Relaxed point defects in Mg2Sn2As3P (C2)

Each is one defect in a periodic cell, named by the atoms that it adds and removes. Nearby atoms may have rearranged, and its site needn't be the most stable one. Unless it was free, the lattice is the bulk crystal's, which may come from another functional.

One interstitial Cu atom (As24CuMg16P8Sn16), relaxed in r2SCAN+rVV10 with the lattice free:
65
Lattice="-0.0045 -12.104 0.0108 -10.5364 -6.0511 -5.3679 -5.1101 -12.0915 -16.0978" pbc="T T T"
As -15.639 -22.666 -21.442
Sn -15.013 -27.174 -19.464
Sn -12.389 -18.089 -18.159
Sn -12.361 -24.138 -18.141
As -7.793 -25.664 -17.418
As -7.758 -19.626 -17.433
Mg -9.777 -21.169 -16.861
Mg -9.787 -15.14 -16.85
As -11.746 -25.668 -16.115
As -11.75 -19.614 -16.135
Mg -13.711 -21.169 -15.376
Mg -7.104 -18.151 -15.385
Mg -13.701 -15.138 -15.394
Mg -7.084 -12.101 -15.383
As -9.106 -22.653 -14.815
As -9.099 -16.585 -14.79
Sn -11.125 -24.141 -14.083
Sn -11.133 -18.081 -14.094
Sn -4.492 -15.057 -14.068
P -13.09 -22.682 -13.421
P -6.436 -19.653 -13.447
P -6.479 -13.615 -13.431
Sn -8.409 -21.099 -12.849
Sn -8.454 -15.06 -12.781
As -3.837 -16.589 -12.06
As -10.468 -13.562 -12.076
As -3.878 -10.545 -12.075
As -10.429 -19.655 -12.048
Mg -12.464 -21.188 -11.471
Mg -5.85 -18.142 -11.493
Mg -12.472 -15.127 -11.483
Mg -5.867 -12.122 -11.479
As -7.816 -16.587 -10.754
As -7.842 -10.489 -10.746
Cu -9.715 -21.083 -9.955
Mg -9.794 -18.113 -10.015
Mg -9.802 -12.131 -10.005
As -5.15 -19.591 -9.433
As -11.82 -16.601 -9.424
As -5.192 -13.564 -9.42
As -11.784 -10.531 -9.408
Sn -7.203 -15.069 -8.717
Sn -7.09 -9.014 -8.667
P -9.185 -13.633 -8.06
P -2.572 -10.581 -8.055
P -9.193 -7.633 -8.095
Sn -4.522 -18.08 -7.396
Sn -11.17 -15.073 -7.411
Sn -4.519 -12.054 -7.4
As -6.562 -16.609 -6.71
As -6.546 -10.58 -6.672
Mg -8.579 -18.15 -6.139
Mg -8.571 -12.128 -6.114
As -10.546 -16.608 -5.392
As -3.903 -13.589 -5.379
As -3.916 -7.531 -5.401
Mg -5.888 -15.145 -4.646
Mg -5.893 -9.071 -4.636
As -7.888 -13.581 -4.058
As -7.921 -7.521 -4.093
Sn -3.304 -12.048 -3.354
Sn -3.322 -6.007 -3.355
P -5.28 -10.599 -2.7
P -5.302 -4.551 -2.699
Sn -0.674 -2.995 -1.964
